Relaxed point defects in NdYCs2Te4 (P2/m)

Each is one defect in a periodic cell, named by the atoms that it adds and removes. Nearby atoms may have rearranged, and its site needn't be the most stable one. Unless it was free, the lattice is the bulk crystal's, which may come from another functional.

One Te vacancy (Cs12Nd6Te23Y6, charge +2), loosely relaxed in r2SCAN:
47
Lattice="-5.3184 0 -8.9299 0 -13.8102 0 -10.6349 0 8.9275" pbc="T T T"
Nd -5.312 -0.001 -8.917
Cs -6.65 -11.485 -4.479
Cs -10.602 -9.209 -4.458
Cs -10.604 -4.603 -4.455
Cs -6.655 -2.328 -4.476
Cs -10.579 -0.004 -4.459
Cs -2.695 -9.195 -4.443
Cs -6.64 -6.907 -4.43
Cs -2.696 -4.623 -4.443
Te -13.325 -9.058 -1.802
Te -13.326 -4.761 -1.799
Te -5.125 -0.002 -1.773
Te -1.353 -11.512 -1.736
Te -5.277 -9.233 -1.684
Te -9.376 -6.908 -1.692
Te -1.409 -6.909 -1.721
Te -5.277 -4.582 -1.683
Te -1.354 -2.306 -1.733
Te -9.409 -11.591 -1.603
Te -9.412 -2.223 -1.597
Te -13.152 -0.007 -1.611
Y -12.137 -11.227 -0.215
Y -12.138 -2.594 -0.212
Nd -7.653 -0.002 -0.169
Y -3.925 -11.474 0.025
Nd -7.971 -9.214 0.009
Nd -0.065 -9.173 0.027
Y -11.956 -6.909 0.048
Y -4.032 -6.908 0
Nd -7.97 -4.602 0.011
Nd -0.066 -4.644 0.032
Y -3.925 -2.339 0.026
Te -6.602 -11.556 1.731
Te -14.503 -11.501 1.706
Te -10.735 -9.282 1.692
Te -2.72 -9.196 1.726
Te -14.58 -6.909 1.734
Te -2.722 -4.619 1.727
Te -10.736 -4.539 1.693
Te -14.505 -2.312 1.705
Te -6.603 -2.256 1.733
Te -2.683 -0.002 1.71
Te -6.623 -6.909 1.753
Cs -9.423 -6.908 4.34
Cs -13.212 -0.002 4.413
Cs -9.26 -11.473 4.524
Cs -9.263 -2.346 4.523

One Nd vacancy (Cs12Nd5Te24Y6, charge -3), relaxed in r2SCAN:
47
Lattice="-5.3184 0 -8.9299 0 -13.8102 0 -10.6349 0 8.9275" pbc="T T T"
Nd -5.318 -4.461 -8.925
Cs -6.582 -11.562 -4.577
Cs -6.583 -2.247 -4.575
Cs -2.66 -13.808 -4.467
Cs -6.63 -6.905 -4.491
Cs -2.667 -4.75 -4.468
Te -1.484 -11.421 -1.786
Te -9.369 -6.904 -1.751
Te -1.484 -2.391 -1.787
Te -13.125 -13.807 -1.712
Te -5.309 -13.807 -1.739
Te -9.315 -11.493 -1.739
Te -13.227 -9.203 -1.726
Te -5.3 -9.18 -1.712
Te -1.352 -6.905 -1.661
Te -13.227 -4.602 -1.725
Te -5.303 -4.629 -1.714
Te -9.319 -2.315 -1.74
Y -12.032 -11.561 0.015
Y -3.924 -11.564 -0.017
Nd -0.003 -9.347 -0.002
Nd -7.976 -9.215 -0.002
Y -11.982 -6.903 0.022
Y -3.976 -6.904 -0.023
Nd -7.979 -4.591 -0.001
Y -12.033 -2.243 0.016
Y -3.926 -2.249 -0.019
Nd -7.978 0.001 -0.001
Te -10.647 -13.807 1.736
Te -6.638 -11.492 1.737
Te -10.653 -9.179 1.708
Te -2.729 -9.204 1.722
Te -14.605 -6.904 1.661
Te -10.654 -4.626 1.71
Te -2.73 -4.603 1.725
Te -6.638 -2.315 1.739
Te -2.821 -0.002 1.698
Te -14.47 -11.417 1.789
Te -6.588 -6.902 1.751
Te -14.474 -2.384 1.785
Cs -5.319 -9.247 4.464
Cs -13.291 -9.058 4.463
Cs -9.324 -6.9 4.489
Cs -5.319 -4.561 4.465
Cs -5.324 0.001 4.47
Cs -9.37 -11.562 4.572
Cs -9.371 -2.244 4.575

One Nd vacancy (Cs12Nd5Te24Y6, charge -2, atomic moments summing to 0.5 μB), relaxed in r2SCAN:
47
Lattice="-5.3184 0 -8.9299 0 -13.8102 0 -10.6349 0 8.9275" pbc="T T T"
Nd -5.301 -9.309 -8.897
Cs -6.589 -11.551 -4.565
Cs -6.592 -2.265 -4.568
Cs -2.66 -13.808 -4.465
Cs -6.648 -6.909 -4.49
Cs -2.663 -4.718 -4.456
Te -9.365 -6.9 -1.75
Te -1.48 -2.381 -1.774
Te -13.129 -13.804 -1.68
Te -9.333 -11.499 -1.738
Te -1.473 -11.433 -1.744
Te -13.226 -9.196 -1.71
Te -5.297 -9.189 -1.724
Te -1.361 -6.922 -1.688
Te -13.226 -4.6 -1.719
Te -5.31 -4.638 -1.722
Te -9.322 -2.309 -1.744
Te -5.308 -0.002 -1.739
Nd -7.978 -13.809 -0.001
Y -12 -11.52 0.041
Y -3.964 -11.54 -0.018
Nd -7.976 -9.211 -0.004
Y -11.965 -6.899 0.014
Y -3.991 -6.908 -0.017
Nd -7.98 -4.596 0.002
Nd -0.02 -4.498 -0.031
Y -11.992 -2.267 0.016
Y -3.956 -2.287 -0.044
Te -10.649 -13.804 1.737
Te -6.633 -11.498 1.742
Te -10.646 -9.17 1.719
Te -2.732 -9.205 1.717
Te -14.592 -6.886 1.686
Te -6.589 -6.907 1.748
Te -10.658 -4.618 1.722
Te -2.733 -4.611 1.709
Te -14.482 -2.373 1.742
Te -6.621 -2.308 1.735
Te -2.831 -0.004 1.681
Te -14.474 -11.427 1.771
Cs -5.316 -13.809 4.461
Cs -5.321 -9.233 4.465
Cs -13.292 -9.089 4.454
Cs -9.308 -6.898 4.488
Cs -5.316 -4.575 4.462
Cs -9.364 -11.542 4.566
Cs -9.368 -2.257 4.563

One Y vacancy (Cs12Nd6Te24Y5, charge -3), relaxed in r2SCAN:
47
Lattice="-5.3184 0 -8.9299 0 -13.8102 0 -10.6349 0 8.9275" pbc="T T T"
Cs -6.64 -11.508 -4.476
Cs -6.649 -6.955 -4.467
Cs -6.647 -2.252 -4.468
Cs -10.693 -13.769 -4.398
Cs -10.694 -9.245 -4.399
Te -9.19 -11.506 -1.786
Te -13.359 -9.033 -1.803
Te -9.333 -6.9 -1.766
Te -9.337 -2.309 -1.764
Te -13.358 -0.176 -1.808
Te -1.407 -11.515 -1.749
Te -5.233 -9.195 -1.708
Te -1.41 -6.885 -1.73
Te -5.28 -4.601 -1.735
Te -1.41 -2.319 -1.73
Te -5.235 -0.016 -1.709
Te -13.221 -4.603 -1.644
Nd -15.871 -13.764 -0.013
Nd -8.06 -13.765 0.006
Y -3.989 -11.511 -0.002
Nd -15.876 -9.254 -0.015
Nd -8.057 -9.25 0.009
Y -11.97 -7.003 -0.006
Y -3.99 -6.917 -0.003
Nd -7.99 -4.602 0.009
Y -3.99 -2.288 -0.002
Y -11.966 -2.204 -0.001
Te -10.712 -4.604 1.636
Te -6.574 -11.514 1.742
Te -2.746 -9.193 1.703
Te -6.566 -6.884 1.725
Te -2.7 -4.601 1.731
Te -6.57 -2.316 1.725
Te -2.745 -0.017 1.706
Te -14.752 -11.507 1.791
Te -10.572 -9.031 1.797
Te -14.601 -6.898 1.761
Te -14.597 -2.308 1.756
Te -10.577 -0.17 1.794
Cs -13.241 -13.769 4.39
Cs -13.242 -9.25 4.39
Cs -13.269 -4.606 4.446
Cs -9.307 -11.509 4.462
Cs -9.302 -6.709 4.463
Cs -5.348 -4.601 4.475
Cs -9.311 -2.498 4.462
Nd -10.625 -4.603 8.914

One Y vacancy (Cs12Nd6Te24Y5, charge -2, atomic moments summing to 0.6 μB), loosely relaxed in r2SCAN:
47
Lattice="-5.3184 0 -8.9299 0 -13.8102 0 -10.6349 0 8.9275" pbc="T T T"
Cs -6.654 -11.509 -4.461
Cs -6.653 -6.945 -4.464
Cs -6.646 -2.263 -4.47
Cs -10.686 -13.776 -4.407
Cs -10.681 -9.23 -4.408
Te -9.188 -11.499 -1.778
Te -13.341 -9.032 -1.761
Te -9.339 -2.306 -1.756
Te -13.351 -0.169 -1.791
Te -1.402 -11.517 -1.747
Te -5.242 -9.2 -1.711
Te -9.338 -6.889 -1.748
Te -1.404 -6.894 -1.739
Te -13.239 -4.622 -1.673
Te -5.273 -4.598 -1.729
Te -1.419 -2.329 -1.739
Te -5.236 -0.01 -1.715
Nd -15.903 -13.802 -0.035
Nd -8.023 -13.778 0
Y -3.99 -11.511 -0.002
Nd -15.913 -9.239 -0.008
Nd -8.027 -9.218 0.029
Y -11.95 -6.961 0.03
Y -3.989 -6.916 -0.007
Nd -7.972 -4.597 0.003
Nd -0.009 -4.606 -0.006
Y -3.991 -2.29 0
Y -11.985 -2.243 -0.037
Te -6.577 -11.511 1.744
Te -2.744 -9.2 1.707
Te -6.56 -6.875 1.732
Te -10.697 -4.583 1.668
Te -2.71 -4.605 1.724
Te -14.593 -2.318 1.741
Te -6.574 -2.307 1.736
Te -2.735 -0.012 1.707
Te -14.738 -11.517 1.764
Te -10.58 -9.031 1.78
Te -14.598 -6.9 1.752
Te -10.594 -0.172 1.757
Cs -13.251 -13.788 4.4
Cs -13.246 -9.24 4.399
Cs -13.283 -4.609 4.448
Cs -9.307 -11.509 4.461
Cs -9.303 -6.727 4.451
Cs -5.333 -4.598 4.474
Cs -9.311 -2.479 4.473

One interstitial Te atom (Cs12Nd6Te25Y6, charge -2), relaxed in r2SCAN:
49
Lattice="-5.3184 0 -8.9299 0 -13.8102 0 -10.6349 0 8.9275" pbc="T T T"
Cs -6.66 -11.499 -4.502
Cs -6.654 -6.917 -4.505
Cs -2.695 -4.584 -4.488
Cs -6.715 -2.304 -4.504
Cs -2.702 -0.023 -4.487
Te -13.416 -9.217 -1.916
Te -9.398 -2.306 -1.872
Te -9.322 -11.507 -1.775
Te -1.412 -11.539 -1.789
Te -5.252 -9.209 -1.77
Te -9.318 -6.912 -1.78
Te -1.409 -6.882 -1.792
Te -1.277 -2.3 -1.773
Te -5.319 -4.601 -1.749
Te -5.322 -0.004 -1.746
Te -13.181 -13.698 -1.609
Te -13.185 -4.708 -1.617
Y -11.987 -11.313 -0.155
Y -11.993 -7.102 -0.172
Y -3.896 -2.301 -0.176
Y -4.017 -11.543 -0.058
Nd -7.975 -9.213 -0.062
Nd -0.064 -9.211 -0.061
Y -4.017 -6.873 -0.061
Nd -15.919 -13.767 0.008
Nd -15.923 -4.647 0.005
Nd -8.081 -4.491 0.17
Y -11.803 -2.308 0.216
Nd -8.081 -0.127 0.176
Te -2.769 -9.207 1.638
Te -2.663 -4.65 1.649
Te -2.661 -13.766 1.652
Te -10.979 -13.322 1.664
Te -6.596 -11.507 1.707
Te -14.644 -11.416 1.697
Te -10.636 -9.203 1.659
Te -14.643 -6.994 1.686
Te -6.599 -6.913 1.698
Te -10.983 -5.108 1.655
Te -14.593 -2.303 1.738
Te -6.085 -2.3 1.707
Te -9.366 -2.314 1.915
Cs -9.308 -11.594 4.412
Cs -13.234 -9.203 4.394
Cs -5.313 -9.209 4.431
Cs -9.293 -6.815 4.414
Cs -5.312 -4.667 4.446
Cs -5.318 -13.75 4.454
Cs -8.987 -2.282 5.168

One interstitial Te atom (Cs12Nd6Te25Y6, charge -1, atomic moments summing to 0.6 μB), relaxed in r2SCAN:
49
Lattice="-5.3184 0 -8.9299 0 -13.8102 0 -10.6349 0 8.9275" pbc="T T T"
Nd -5.316 -13.77 -8.914
Nd -5.317 -4.653 -8.914
Cs -6.624 -11.512 -4.489
Cs -6.618 -6.907 -4.489
Cs -6.649 -2.305 -4.488
Te -9.419 -2.303 -1.925
Te -9.329 -11.514 -1.796
Te -1.393 -11.526 -1.766
Te -13.34 -9.209 -1.818
Te -5.234 -9.212 -1.761
Te -9.321 -6.901 -1.793
Te -1.393 -6.895 -1.776
Te -13.209 -4.739 -1.659
Te -5.312 -4.593 -1.714
Te -1.301 -2.306 -1.744
Te -5.314 -0.016 -1.713
Te -13.195 -13.7 -1.64
Y -11.965 -11.342 -0.128
Nd -7.962 -9.21 -0.073
Y -11.962 -7.083 -0.13
Y -12.01 -2.333 -0.079
Y -3.937 -2.304 -0.089
Y -4.018 -11.539 -0.044
Nd -0.062 -9.209 -0.012
Y -4.019 -6.88 -0.046
Nd -8.116 -4.496 0.113
Nd -8.114 -0.102 0.112
Te -2.679 -13.788 1.676
Te -14.598 -11.455 1.7
Te -6.604 -11.515 1.679
Te -10.623 -9.205 1.66
Te -2.749 -9.208 1.668
Te -14.595 -6.963 1.699
Te -6.611 -6.896 1.676
Te -2.677 -4.631 1.675
Te -14.558 -2.303 1.704
Te -6.309 -2.301 1.71
Te -10.765 -13.179 1.788
Te -10.792 -5.194 1.755
Te -9.844 -2.28 1.83
Cs -5.31 -13.741 4.403
Cs -13.226 -9.211 4.402
Cs -5.312 -9.205 4.404
Cs -5.305 -4.679 4.401
Cs -13.279 -4.571 4.444
Cs -13.28 -0.039 4.442
Cs -9.226 -11.464 4.494
Cs -9.242 -6.942 4.472
Cs -8.943 -2.3 5.031

One interstitial Cs atom (Cs13Nd6Te24Y6, charge +1), relaxed in r2SCAN:
49
Lattice="-5.3184 0 -8.9299 0 -13.8102 0 -10.6349 0 8.9275" pbc="T T T"
Cs -5.41 -4.613 -5.146
Cs -6.6 -11.513 -4.512
Cs -7.004 -7.544 -4.297
Cs -6.993 -1.674 -4.301
Te -9.327 -11.511 -1.773
Te -1.396 -11.516 -1.753
Te -13.222 -4.604 -1.77
Te -13.247 -13.799 -1.721
Te -5.255 -13.769 -1.695
Te -5.255 -9.252 -1.693
Te -13.243 -9.225 -1.725
Te -1.357 -6.97 -1.733
Te -9.394 -6.917 -1.724
Te -5.237 -4.604 -1.68
Te -9.392 -2.295 -1.73
Te -1.36 -2.246 -1.736
Nd -7.993 -13.799 0.015
Y -11.952 -11.511 -0.032
Y -3.994 -11.511 -0.008
Nd -7.994 -9.223 0.016
Y -11.959 -6.921 -0.031
Y -3.996 -6.944 -0.031
Nd -7.951 -4.603 -0.036
Y -11.957 -2.291 -0.029
Y -3.995 -2.266 -0.026
Te -10.627 -4.606 1.622
Te -2.76 -4.606 1.597
Te -10.698 -13.809 1.69
Te -2.728 -13.771 1.655
Te -14.545 -11.513 1.731
Te -6.618 -11.509 1.724
Te -10.699 -9.213 1.689
Te -2.726 -9.248 1.653
Te -14.546 -6.939 1.676
Te -6.576 -6.91 1.698
Te -14.544 -2.272 1.684
Te -6.578 -2.298 1.703
Cs -13.291 -13.805 4.443
Cs -5.395 -13.784 4.441
Cs -13.293 -9.217 4.444
Cs -5.397 -9.238 4.44
Cs -9.229 -6.963 4.417
Cs -5.285 -4.604 4.421
Cs -9.227 -2.249 4.417
Cs -9.348 -11.511 4.454
Cs -12.673 -4.595 4.531
Nd -10.605 -4.606 8.775
Nd -10.62 -13.767 8.911
Nd -10.619 -9.26 8.909

One interstitial Nd atom (Cs12Nd7Te24Y6, charge +3), relaxed in r2SCAN:
49
Lattice="-5.3184 0 -8.9299 0 -13.8102 0 -10.6349 0 8.9275" pbc="T T T"
Cs -10.468 -13.762 -4.491
Cs -6.785 -11.491 -4.463
Cs -2.723 -9.214 -4.501
Cs -6.786 -6.926 -4.459
Cs -10.471 -4.655 -4.488
Cs -6.635 -2.302 -4.486
Cs -10.656 -9.208 -4.392
Cs -3.016 -13.245 -4.303
Cs -3.02 -5.169 -4.302
Te -5.334 -13.788 -1.684
Te -13.169 -13.742 -1.681
Te -1.393 -11.441 -1.723
Te -13.275 -9.206 -1.681
Te -5.289 -9.208 -1.708
Te -1.396 -6.977 -1.718
Te -13.171 -4.675 -1.67
Te -5.334 -4.63 -1.681
Te -9.295 -2.307 -1.714
Te -9.39 -11.534 -1.62
Te -9.386 -6.881 -1.618
Y -11.916 -2.299 -0.265
Y -4.007 -2.304 -0.101
Nd -7.91 -13.801 0.034
Y -4.02 -11.479 0.029
Y -11.997 -11.4 0.015
Nd -7.972 -9.208 0.045
Nd -0.052 -9.213 0.04
Y -11.991 -7.017 0.017
Y -4.023 -6.937 0.033
Nd -7.909 -4.618 0.039
Te -2.633 -4.535 1.576
Te -2.634 -0.071 1.571
Te -14.636 -11.529 1.658
Te -2.753 -9.209 1.729
Te -14.637 -6.889 1.65
Te -14.505 -2.295 1.741
Te -6.483 -2.3 1.687
Te -6.596 -11.521 1.773
Te -10.702 -9.211 1.774
Te -6.598 -6.897 1.782
Te -10.734 -0.093 1.849
Te -10.735 -4.514 1.851
Nd -12.006 -2.303 3.428
Cs -9.287 -11.485 4.503
Cs -9.289 -6.928 4.504
Cs -8.604 -2.303 4.595
Te -11.955 -2.309 6.695
Nd -10.652 -13.712 8.792
Nd -10.654 -4.701 8.796

One interstitial Nd atom (Cs12Nd7Te24Y6, charge +2, atomic moments summing to 0.5 μB), loosely relaxed in r2SCAN:
49
Lattice="-5.3184 0 -8.9299 0 -13.8102 0 -10.6349 0 8.9275" pbc="T T T"
Cs -10.475 -13.766 -4.487
Cs -6.766 -11.498 -4.471
Cs -2.73 -9.208 -4.514
Cs -6.767 -6.918 -4.469
Cs -10.474 -4.646 -4.489
Cs -6.589 -2.299 -4.501
Cs -10.658 -9.212 -4.391
Cs -2.992 -13.331 -4.315
Cs -2.999 -5.087 -4.312
Te -1.277 -2.309 -2.133
Te -5.34 -13.789 -1.681
Te -13.152 -13.739 -1.681
Te -1.402 -11.445 -1.728
Te -13.264 -9.21 -1.668
Te -5.293 -9.207 -1.707
Te -1.405 -6.975 -1.731
Te -13.151 -4.673 -1.684
Te -5.345 -4.628 -1.681
Te -9.273 -2.307 -1.738
Te -9.377 -11.523 -1.628
Te -9.377 -6.893 -1.627
Y -11.872 -2.305 -0.229
Y -3.999 -2.306 -0.105
Y -4.018 -11.486 0.022
Y -11.988 -11.426 0.041
Nd -0.04 -9.211 0.033
Y -11.99 -6.99 0.043
Y -4.018 -6.927 0.024
Nd -7.938 -13.805 0.052
Nd -7.972 -9.208 0.055
Nd -7.941 -4.616 0.056
Te -2.64 -4.543 1.583
Te -2.646 -0.062 1.576
Te -14.639 -11.536 1.667
Te -2.753 -9.208 1.726
Te -14.64 -6.878 1.666
Te -14.538 -2.293 1.676
Te -6.484 -2.302 1.704
Te -6.59 -11.52 1.784
Te -10.689 -9.209 1.776
Te -6.589 -6.899 1.788
Te -10.751 -4.55 1.823
Te -10.744 -0.064 1.834
Nd -12.085 -2.308 3.441
Cs -9.299 -11.503 4.5
Cs -9.302 -6.911 4.501
Cs -8.682 -2.294 4.577
Nd -10.645 -13.753 8.778
Nd -10.646 -4.667 8.779

One interstitial Y atom (Cs12Nd6Te24Y7, charge +3), relaxed in r2SCAN:
49
Lattice="-5.3184 0 -8.9299 0 -13.8102 0 -10.6349 0 8.9275" pbc="T T T"
Cs -10.453 -13.768 -4.49
Cs -6.795 -11.493 -4.466
Cs -2.738 -9.212 -4.501
Cs -6.795 -6.925 -4.464
Cs -10.456 -4.651 -4.488
Cs -6.626 -2.302 -4.494
Cs -10.65 -9.209 -4.386
Cs -3.024 -13.25 -4.317
Cs -3.029 -5.166 -4.318
Te -5.345 -13.78 -1.685
Te -13.159 -13.744 -1.669
Te -1.397 -11.447 -1.727
Te -13.271 -9.209 -1.665
Te -5.296 -9.209 -1.705
Te -1.401 -6.975 -1.728
Te -13.157 -4.67 -1.664
Te -5.345 -4.636 -1.684
Te -9.293 -2.306 -1.709
Te -9.391 -11.537 -1.606
Te -9.392 -6.88 -1.602
Y -11.906 -2.298 -0.243
Y -4.019 -2.304 -0.122
Nd -7.914 -13.806 0.05
Y -4.021 -11.481 0.029
Y -11.997 -11.404 0.031
Nd -0.063 -9.21 0.031
Y -11.995 -7.012 0.032
Y -4.024 -6.934 0.031
Nd -7.974 -9.209 0.06
Nd -7.915 -4.614 0.053
Te -14.651 -11.53 1.649
Te -14.648 -6.887 1.645
Te -2.627 -4.52 1.556
Te -2.63 -0.085 1.553
Te -2.758 -9.207 1.731
Te -6.469 -2.304 1.693
Te -6.59 -11.524 1.786
Te -10.71 -9.211 1.788
Te -6.593 -6.894 1.793
Te -14.47 -2.295 1.764
Te -10.745 -4.484 1.892
Te -10.738 -0.12 1.892
Y -12.005 -2.302 3.369
Cs -9.289 -11.495 4.508
Cs -9.293 -6.918 4.51
Cs -8.587 -2.305 4.581
Te -11.944 -2.304 6.554
Nd -10.645 -13.714 8.782
Nd -10.645 -4.703 8.781

One interstitial Y atom (Cs12Nd6Te24Y7, charge +2, atomic moments summing to 0.7 μB), relaxed in r2SCAN:
49
Lattice="-5.3184 0 -8.9299 0 -13.8102 0 -10.6349 0 8.9275" pbc="T T T"
Cs -10.479 -13.772 -4.472
Cs -6.785 -11.502 -4.47
Cs -2.737 -9.207 -4.51
Cs -6.786 -6.917 -4.47
Cs -10.474 -4.642 -4.475
Cs -6.638 -2.3 -4.5
Cs -10.653 -9.212 -4.392
Cs -2.996 -13.299 -4.33
Cs -3.009 -5.112 -4.326
Te -5.345 -13.786 -1.685
Te -13.15 -13.74 -1.668
Te -1.396 -11.448 -1.728
Te -13.261 -9.209 -1.661
Te -5.298 -9.206 -1.707
Te -1.401 -6.97 -1.731
Te -13.146 -4.674 -1.671
Te -5.351 -4.63 -1.683
Te -9.291 -2.307 -1.719
Te -9.378 -11.522 -1.615
Te -9.374 -6.897 -1.615
Y -11.894 -2.306 -0.109
Y -4.016 -2.304 -0.11
Y -4.023 -11.488 0.022
Y -11.994 -11.432 0.04
Nd -0.044 -9.208 0.03
Y -11.991 -6.987 0.041
Y -4.023 -6.925 0.024
Nd -7.974 -9.21 0.071
Nd -7.955 -4.602 0.057
Nd -7.952 -0.008 0.052
Te -2.633 -4.533 1.56
Te -2.64 -0.07 1.557
Te -14.652 -11.538 1.665
Te -2.749 -9.207 1.722
Te -14.648 -6.872 1.66
Te -6.476 -2.302 1.699
Te -6.584 -11.528 1.782
Te -10.703 -9.209 1.787
Te -6.584 -6.893 1.785
Te -14.581 -2.295 1.759
Te -10.707 -4.578 1.884
Te -10.697 -0.037 1.891
Y -12.025 -2.307 3.233
Cs -9.281 -11.506 4.509
Cs -9.287 -6.917 4.509
Cs -8.612 -2.3 4.598
Te -11.94 -2.302 6.592
Nd -10.63 -13.756 8.767
Nd -10.631 -4.659 8.759

Te in place of one Cs atom (Cs11Nd6Te25Y6, charge +1), loosely relaxed in r2SCAN:
48
Lattice="-5.3184 0 -8.9299 0 -13.8102 0 -10.6349 0 8.9275" pbc="T T T"
Cs -10.573 -13.753 -4.477
Cs -2.819 -13.736 -4.518
Cs -2.792 -9.254 -4.532
Cs -10.45 -9.15 -4.511
Cs -6.54 -6.999 -4.459
Cs -2.712 -4.6 -4.548
Cs -6.641 -2.235 -4.539
Cs -10.535 -4.547 -4.426
Te -7.053 -12.461 -3.408
Te -1.409 -11.453 -1.795
Te -9.085 -11.407 -1.8
Te -13.15 -9.279 -1.764
Te -1.38 -6.894 -1.824
Te -13.201 -4.611 -1.778
Te -1.456 -2.319 -1.801
Te -5.24 -9.121 -1.677
Te -9.293 -6.882 -1.719
Te -5.288 -4.586 -1.739
Te -9.307 -2.212 -1.69
Te -13.257 -0.009 -1.747
Te -5.185 -13.578 -1.559
Y -11.935 -6.925 -0.061
Nd -0.086 0.001 -0.104
Y -3.921 -6.879 -0.026
Nd -7.983 -4.572 0.002
Y -3.944 -2.519 0.043
Y -11.985 -2.314 -0.039
Y -12.228 -11.578 0.092
Y -3.909 -11.221 0.083
Nd -7.825 -9.04 0.103
Nd -7.999 -0.016 0.137
Te -2.877 -13.798 1.473
Te -10.673 -9.319 1.557
Te -14.548 -6.898 1.633
Te -14.6 -2.277 1.641
Te -10.743 -13.789 1.693
Te -14.745 -11.529 1.704
Te -6.589 -11.441 1.749
Te -2.57 -9.098 1.708
Te -10.699 -4.618 1.66
Te -2.617 -4.636 1.717
Te -6.571 -2.287 1.741
Te -6.508 -6.789 1.783
Cs -9.33 -11.517 4.443
Cs -9.311 -6.979 4.405
Cs -9.347 -2.326 4.442
Nd -10.603 -9.177 8.823
Nd -10.586 -4.611 8.826

Te in place of one Cs atom (Cs11Nd6Te25Y6, charge -1), relaxed in r2SCAN:
48
Lattice="-5.3184 0 -8.9299 0 -13.8102 0 -10.6349 0 8.9275" pbc="T T T"
Te -6.907 -12.893 -4.858
Cs -2.99 -13.675 -4.501
Cs -10.359 -9.346 -4.451
Cs -2.854 -9.276 -4.49
Cs -6.649 -7.06 -4.482
Cs -2.695 -4.561 -4.479
Cs -10.5 -13.755 -4.416
Cs -10.604 -4.593 -4.414
Cs -6.609 -2.568 -4.392
Te -1.382 -11.485 -1.789
Te -13.163 -9.159 -1.777
Te -1.4 -6.874 -1.795
Te -13.194 -13.796 -1.738
Te -5.328 -9.143 -1.683
Te -9.334 -6.884 -1.693
Te -5.271 -4.661 -1.652
Te -13.233 -4.573 -1.715
Te -9.326 -2.309 -1.656
Te -1.429 -2.252 -1.73
Te -9.315 -11.49 -1.613
Te -5.193 0 -1.518
Y -4.018 -11.348 -0.05
Nd -15.886 -13.749 -0.024
Y -11.928 -11.468 -0.013
Y -11.966 -6.886 -0.005
Y -3.971 -6.945 0.031
Y -4.02 -2.417 0.022
Y -11.955 -2.271 0.013
Nd -7.967 -13.781 0.051
Nd -7.992 -9.193 0.072
Nd -7.976 -4.614 0.086
Te -2.718 -13.671 1.612
Te -14.536 -11.426 1.58
Te -2.63 -9.196 1.637
Te -10.723 -13.794 1.748
Te -14.586 -6.872 1.69
Te -10.704 -4.585 1.734
Te -2.684 -4.637 1.72
Te -14.589 -2.29 1.687
Te -6.577 -11.47 1.777
Te -10.729 -9.156 1.754
Te -6.562 -6.91 1.818
Te -6.58 -2.308 1.801
Cs -9.297 -11.493 4.459
Cs -9.293 -6.893 4.47
Cs -9.34 -2.24 4.487
Nd -10.602 -9.182 8.83
Nd -10.645 -4.578 8.875

Te in place of one Cs atom (Cs11Nd6Te25Y6, charge -3), relaxed in r2SCAN:
48
Lattice="-5.3184 0 -8.9299 0 -13.8102 0 -10.6349 0 8.9275" pbc="T T T"
Nd -5.31 -4.586 -8.899
Nd -5.303 -0.002 -8.905
Cs -2.662 -9.412 -4.467
Cs -10.618 -9.249 -4.472
Te -2.783 -0.338 -4.496
Cs -10.635 -0.006 -4.465
Cs -5.956 -11.842 -4.389
Cs -6.526 -6.923 -4.367
Cs -2.653 -4.257 -4.432
Cs -6.163 -2.159 -4.407
Te -13.318 -13.798 -1.913
Te -9.217 -11.509 -1.852
Te -13.295 -9.183 -1.862
Te -13.307 -4.663 -1.869
Te -9.222 -2.345 -1.856
Te -1.421 -6.893 -1.788
Te -9.332 -6.922 -1.749
Te -5.217 -9.224 -1.601
Te -5.209 -4.612 -1.58
Te -1.495 -11.487 -1.546
Te -1.482 -2.303 -1.451
Te -5.168 -0.03 -1.378
Y -11.955 -11.526 -0.219
Y -11.984 -2.326 -0.246
Y -12.015 -6.907 -0.093
Nd -7.97 -9.242 -0.002
Nd -7.975 -4.603 0.003
Nd -7.968 -0.022 -0.007
Y -3.924 -6.917 0.089
Y -3.981 -11.525 0.209
Y -3.978 -2.308 0.241
Te -10.772 -0.031 1.377
Te -14.44 -11.45 1.519
Te -14.418 -2.297 1.498
Te -10.731 -9.222 1.595
Te -10.736 -4.611 1.588
Te -6.61 -6.924 1.748
Te -6.726 -11.504 1.847
Te -2.64 -9.186 1.844
Te -14.52 -6.892 1.784
Te -2.634 -13.795 1.913
Te -2.654 -4.654 1.866
Te -6.73 -2.339 1.859
Cs -9.984 -11.822 4.371
Cs -9.421 -6.916 4.363
Cs -9.891 -2.093 4.404
Cs -5.324 -4.612 4.469
Nd -10.625 -9.189 8.908

Te in place of one Cs atom (Cs11Nd6Te25Y6, charge -2, atomic moments summing to 0.6 μB), relaxed in r2SCAN:
48
Lattice="-5.3184 0 -8.9299 0 -13.8102 0 -10.6349 0 8.9275" pbc="T T T"
Nd -5.303 -4.614 -8.888
Cs -10.622 -13.799 -4.467
Cs -10.608 -9.207 -4.473
Te -2.977 -0.589 -4.543
Cs -6.111 -11.785 -4.425
Cs -6.533 -6.929 -4.389
Cs -2.66 -4.355 -4.426
Cs -6.34 -2.226 -4.408
Te -13.288 -13.807 -1.853
Te -9.236 -11.485 -1.832
Te -13.281 -9.18 -1.842
Te -13.3 -4.615 -1.812
Te -9.27 -2.314 -1.799
Te -9.329 -6.893 -1.749
Te -1.414 -6.92 -1.75
Te -1.459 -11.532 -1.631
Te -5.21 -9.22 -1.624
Te -5.219 -4.617 -1.597
Te -1.436 -2.336 -1.5
Te -5.205 -0.026 -1.453
Y -11.95 -11.507 -0.171
Y -11.962 -2.287 -0.158
Y -11.994 -6.896 -0.084
Nd -7.973 -13.8 0.004
Nd -7.964 -9.212 -0.01
Nd -7.969 -4.587 0.014
Nd -15.94 -0.007 0.005
Y -3.976 -11.531 0.14
Y -3.943 -6.924 0.082
Y -3.983 -2.313 0.168
Te -10.74 -13.782 1.48
Te -14.459 -11.48 1.563
Te -10.712 -9.197 1.601
Te -10.73 -4.597 1.613
Te -14.468 -2.298 1.569
Te -6.68 -11.48 1.809
Te -2.638 -9.22 1.813
Te -14.519 -6.936 1.754
Te -6.61 -6.911 1.754
Te -2.667 -4.658 1.84
Te -6.7 -2.305 1.831
Te -2.655 0 1.834
Cs -9.687 -11.669 4.395
Cs -9.409 -6.88 4.393
Cs -9.796 -2.11 4.419
Cs -13.277 -9.417 4.455
Cs -5.339 -4.59 4.478
Nd -10.625 -9.234 8.909
